Relaxed structures: R-3c GaF3(10-14) on Pbcn MgNb2O6(010)

2 cells of GaF3(10-14) on 1 of MgNb2O6(010), with [1-210] along [001]; the film is strained by +3.8% and −0.3% in the plane and −1.3% along its normal. The learned potential PET-MAD placed the film on the substrate, for up to three pairs of terminations. DFT then relaxed up to 6 Å on each side of the interface, with the rest of the substrate held and the rest of the film rigid, and the same atoms of each slab alone.

The interface (84 F, 28 Ga, 14 Mg, 28 Nb and 84 O atoms), relaxed in r2SCAN+rVV10:
238
Lattice="5.0143 0 0 0 14.1566 0 0 0 51.2" pbc="T T F"
O 0.018 1.332 6.732
O 2.479 12.821 6.734
O 2.7 3.507 6.872
O 4.681 5.862 6.899
O 2.834 8.294 6.893
O 4.818 10.651 6.874
Mg 1.251 7.076 7.403
Nb 1.281 2.305 7.541
Nb 1.22 11.848 7.548
Nb 3.724 4.78 7.961
Nb 3.792 9.37 7.959
Mg 3.756 14.154 7.974
O 2.195 1.081 8.508
O 0.283 3.611 8.489
O 2.144 5.727 8.484
O 0.36 8.429 8.482
O 2.223 10.541 8.491
O 0.307 13.076 8.514
O 4.62 1.171 9.7
O 4.645 5.752 9.66
O 2.875 8.401 9.657
O 2.895 12.981 9.697
O 2.84 3.604 9.759
O 4.681 10.553 9.76
Mg 1.252 0 10.036
Nb 1.215 4.846 10.168
Nb 1.291 9.312 10.167
Nb 3.757 2.258 10.853
Nb 3.764 11.9 10.852
Mg 3.76 7.078 10.971
O 0.381 3.473 11.246
O 2.128 10.684 11.245
O 2.158 1.335 11.335
O 2.065 5.968 11.29
O 0.443 8.188 11.289
O 0.349 12.822 11.337
O 4.654 1.344 12.522
O 2.867 12.812 12.522
O 2.911 3.456 12.624
O 4.572 5.958 12.566
O 2.949 8.199 12.566
O 4.611 10.701 12.624
Mg 1.254 7.078 12.86
Nb 1.264 2.256 12.97
Nb 1.244 11.901 12.97
Nb 3.771 4.822 13.716
Nb 3.751 9.334 13.716
Mg 3.761 0 13.826
O 2.065 1.121 14.119
O 0.403 3.622 14.062
O 2.104 10.534 14.062
O 0.442 13.036 14.119
O 2.147 5.734 14.164
O 0.36 8.423 14.164
O 4.572 1.121 15.409
O 4.654 5.734 15.364
O 2.867 8.423 15.364
O 2.949 13.036 15.409
O 2.911 3.622 15.466
O 4.611 10.534 15.466
Mg 1.254 0 15.702
Nb 1.264 4.822 15.812
Nb 1.244 9.334 15.812
Nb 3.771 2.256 16.558
Nb 3.751 11.901 16.558
Mg 3.761 7.078 16.669
O 0.403 3.456 16.904
O 2.104 10.701 16.904
O 2.147 1.344 17.007
O 2.065 5.958 16.962
O 0.442 8.199 16.962
O 0.36 12.812 17.007
O 4.654 1.344 18.206
O 2.867 12.812 18.206
O 2.911 3.456 18.308
O 4.572 5.958 18.251
O 2.949 8.199 18.251
O 4.611 10.701 18.308
Mg 1.254 7.078 18.544
Nb 1.264 2.256 18.654
Nb 1.244 11.901 18.654
Nb 3.771 4.822 19.4
Nb 3.751 9.334 19.4
Mg 3.761 0 19.511
O 0.403 3.622 19.747
O 2.104 10.534 19.747
O 2.065 1.121 19.804
O 2.147 5.734 19.849
O 0.36 8.423 19.849
O 0.442 13.036 19.804
O 4.548 1.108 21.063
O 2.879 3.608 21.141
O 4.662 5.733 21.053
O 2.874 8.433 21.068
O 4.641 10.557 21.13
O 2.97 13.045 21.079
Mg 1.246 14.151 21.37
Nb 1.255 4.797 21.514
Nb 1.249 9.358 21.504
Nb 3.702 2.192 22.222
Nb 3.814 11.954 22.23
Mg 3.768 7.089 22.36
O 0.331 3.416 22.503
O 2.18 10.727 22.531
O 2.065 1.308 22.694
O 2.078 5.894 22.731
O 0.487 8.219 22.699
O 0.431 12.825 22.717
O 4.563 1.238 23.83
O 2.778 3.402 23.945
O 4.548 5.985 23.927
O 4.769 10.649 23.867
O 2.95 12.871 23.888
O 3.041 8.119 24.097
Nb 1.122 2.198 24.322
Mg 1.287 7.057 24.328
Nb 1.386 11.875 24.332
Nb 3.642 4.796 24.915
Nb 3.961 9.39 24.996
O 0.192 3.602 25.092
O 2.351 10.537 25.167
Mg 3.713 0.002 25.487
O 1.938 1.234 25.693
O 2.078 5.65 25.725
O 0.539 8.435 25.659
O 0.399 12.632 25.72
F 4.518 1.55 26.47
F 4.403 5.208 26.68
F 2.769 12.937 26.698
F 4 9.739 26.928
F 1.731 3.416 27.256
Ga 1.212 5.255 27.399
Ga 1.115 1.625 27.478
Ga 0.87 8.788 27.517
F 1.513 10.541 27.508
Ga 1.157 12.378 27.54
F 0.551 6.979 27.799
F 0.533 14.067 27.895
F 2.686 1.227 28.449
F 2.532 8.351 28.443
F 4.593 11.843 28.504
F 2.594 5.543 28.633
F 0.131 4.681 28.844
F 0.146 2.085 29.053
F 0.058 9.118 29.153
F 2.085 12.56 29.178
F 3.009 3.311 29.978
Ga 3.726 5.041 30.049
Ga 3.638 1.541 30.07
F 4.211 6.848 30.136
Ga 3.535 8.594 30.097
F 2.976 10.367 30.128
Ga 3.646 12.131 30.113
F 4.215 13.924 30.144
F 2.072 1.055 31.039
F 2.009 8.069 31.038
F 0.169 11.612 31.065
F 0.054 4.473 31.202
F 2.545 5.373 31.52
F 4.59 1.848 31.676
F 4.558 8.902 31.7
F 2.673 12.457 31.719
Ga 1.116 1.326 32.663
F 1.756 3.096 32.661
Ga 1.116 4.866 32.663
F 0.48 6.635 32.664
Ga 1.116 8.404 32.663
F 1.756 10.174 32.661
Ga 1.116 11.944 32.663
F 0.48 13.713 32.664
F 2.687 0.787 33.595
F 4.56 4.322 33.594
F 2.687 7.866 33.595
F 4.56 11.401 33.594
F 0.178 1.603 34.286
F 2.052 5.14 34.287
F 0.178 8.681 34.286
F 2.052 12.218 34.287
Ga 3.623 1.062 35.218
F 2.987 2.831 35.218
Ga 3.623 4.6 35.218
F 4.263 6.37 35.215
Ga 3.623 8.14 35.218
F 2.987 9.909 35.218
Ga 3.623 11.678 35.218
F 4.263 13.448 35.215
F 2.053 0.519 36.149
F 0.179 4.062 36.15
F 2.053 7.597 36.149
F 0.179 11.14 36.15
F 4.559 1.336 36.842
F 2.685 4.877 36.84
F 4.559 8.414 36.842
F 2.685 11.956 36.84
Ga 1.116 0.796 37.773
F 1.756 2.566 37.77
Ga 1.116 4.336 37.773
F 0.48 6.105 37.773
Ga 1.116 7.874 37.773
F 1.756 9.644 37.77
Ga 1.116 11.414 37.773
F 0.48 13.183 37.773
F 2.687 0.258 38.704
F 4.56 3.793 38.704
F 2.687 7.336 38.704
F 4.56 10.871 38.704
F 0.2 1.092 39.406
F 2.027 4.628 39.409
F 0.2 8.17 39.406
F 2.027 11.706 39.409
Ga 3.639 0.569 40.318
F 2.987 2.329 40.275
Ga 3.6 4.107 40.311
F 4.246 5.866 40.277
Ga 3.639 7.648 40.318
F 2.987 9.408 40.275
Ga 3.6 11.186 40.311
F 4.246 12.945 40.277
F 0.086 3.503 41.264
F 2.143 7.046 41.285
F 0.086 10.582 41.264
F 2.143 14.124 41.285
F 4.533 0.861 41.987
F 2.72 4.395 41.989
F 4.533 7.94 41.987
F 2.72 11.473 41.989
F 1.768 2.1 42.636
F 0.493 5.642 42.632
F 1.768 9.178 42.636
F 0.493 12.721 42.632
Ga 1.119 0.343 42.814
Ga 1.111 3.871 42.801
Ga 1.119 7.421 42.814
Ga 1.111 10.949 42.801
F 1.606 0.128 44.45
F 0.493 3.619 44.387
F 1.606 7.207 44.45
F 0.493 10.697 44.387

The strained slab of R-3c GaF3(10-14) alone (84 F and 28 Ga atoms), relaxed in r2SCAN+rVV10:
112
Lattice="5.0143 0 0 0 14.1566 0 0 0 32" pbc="T T F"
F 0.474 2.057 6.841
F 1.703 5.559 6.808
F 0.488 9.124 6.832
F 1.691 12.643 6.805
Ga 1.108 1.785 8.418
Ga 1.122 5.317 8.409
Ga 1.107 8.862 8.415
Ga 1.12 12.397 8.409
F 0.477 0.016 8.573
F 1.77 3.556 8.579
F 0.475 7.093 8.571
F 1.764 10.634 8.578
F 2.72 1.256 9.224
F 4.527 4.787 9.22
F 2.719 8.331 9.223
F 4.526 11.874 9.223
F 2.138 5.692 9.943
F 2.133 12.769 9.945
F 0.097 2.152 9.957
F 0.096 9.231 9.953
Ga 3.606 1.545 10.896
F 2.998 3.324 10.941
Ga 3.638 5.084 10.892
F 4.25 6.864 10.937
Ga 3.606 8.625 10.894
F 2.995 10.404 10.94
Ga 3.636 12.165 10.894
F 4.251 13.942 10.937
F 2.037 1.027 11.809
F 0.193 4.568 11.807
F 2.038 8.107 11.809
F 0.192 11.646 11.809
F 4.566 1.857 12.509
F 2.677 5.396 12.504
F 4.568 8.936 12.505
F 2.674 12.48 12.504
Ga 1.115 1.325 13.437
F 1.755 3.095 13.434
Ga 1.115 4.865 13.437
F 0.478 6.635 13.437
Ga 1.115 8.404 13.437
F 1.755 10.174 13.434
Ga 1.115 11.944 13.437
F 0.478 13.713 13.437
F 2.685 0.787 14.368
F 4.559 4.322 14.368
F 2.685 7.865 14.368
F 4.559 11.401 14.368
F 0.177 1.603 15.059
F 2.051 5.14 15.06
F 0.177 8.681 15.059
F 2.051 12.218 15.06
Ga 3.622 1.061 15.991
F 2.986 2.831 15.992
Ga 3.622 4.6 15.991
F 4.262 6.37 15.989
Ga 3.622 8.14 15.991
F 2.986 9.909 15.992
Ga 3.622 11.678 15.991
F 4.262 13.448 15.989
F 2.052 0.518 16.922
F 0.178 4.061 16.923
F 2.052 7.597 16.922
F 0.178 11.14 16.923
F 4.558 1.336 17.615
F 2.684 4.877 17.614
F 4.558 8.414 17.615
F 2.684 11.956 17.614
Ga 1.115 0.796 18.546
F 1.755 2.566 18.543
Ga 1.115 4.336 18.546
F 0.478 6.105 18.547
Ga 1.115 7.874 18.546
F 1.755 9.644 18.543
Ga 1.115 11.414 18.546
F 0.478 13.183 18.547
F 2.685 0.257 19.478
F 4.559 3.793 19.477
F 2.685 7.336 19.478
F 4.559 10.871 19.477
F 0.198 1.091 20.18
F 2.026 4.627 20.183
F 0.198 8.17 20.18
F 2.026 11.706 20.183
F 2.986 2.329 21.048
F 2.986 9.407 21.048
Ga 3.638 0.569 21.091
Ga 3.599 4.107 21.085
F 4.245 5.866 21.051
Ga 3.638 7.648 21.091
Ga 3.599 11.185 21.085
F 4.245 12.944 21.051
F 0.085 3.503 22.038
F 0.085 10.581 22.038
F 2.142 7.046 22.058
F 2.142 14.124 22.058
F 4.532 0.861 22.76
F 2.719 4.394 22.762
F 4.532 7.939 22.76
F 2.719 11.473 22.762
F 1.766 2.099 23.409
F 0.492 5.642 23.405
F 1.766 9.178 23.409
F 0.492 12.721 23.405
Ga 1.118 0.343 23.587
Ga 1.109 3.87 23.574
Ga 1.118 7.421 23.587
Ga 1.109 10.949 23.574
F 1.605 0.128 25.223
F 0.492 3.619 25.161
F 1.605 7.206 25.223
F 0.492 10.697 25.161
